Relaxed crystal structures

NaSb3O4Br2 (Amm2), relaxed in r2SCAN+rVV10:
{"group": "Amm2", "cell": {"a": 5.366, "b": 5.377, "c": 12.302}, "sites": [["Na", "2a", 0, 0, 0], ["Sb", "2a", 0, 0, 0.3023], ["Sb", "2b", 0.5, 0, 0.4739], ["Sb", "2b", 0.5, 0, 0.8014], ["O", "8f", 0.2595, 0.2397, 0.3843], ["Br", "2a", 0, 0, 0.6365], ["Br", "2b", 0.5, 0, 0.1272]]}
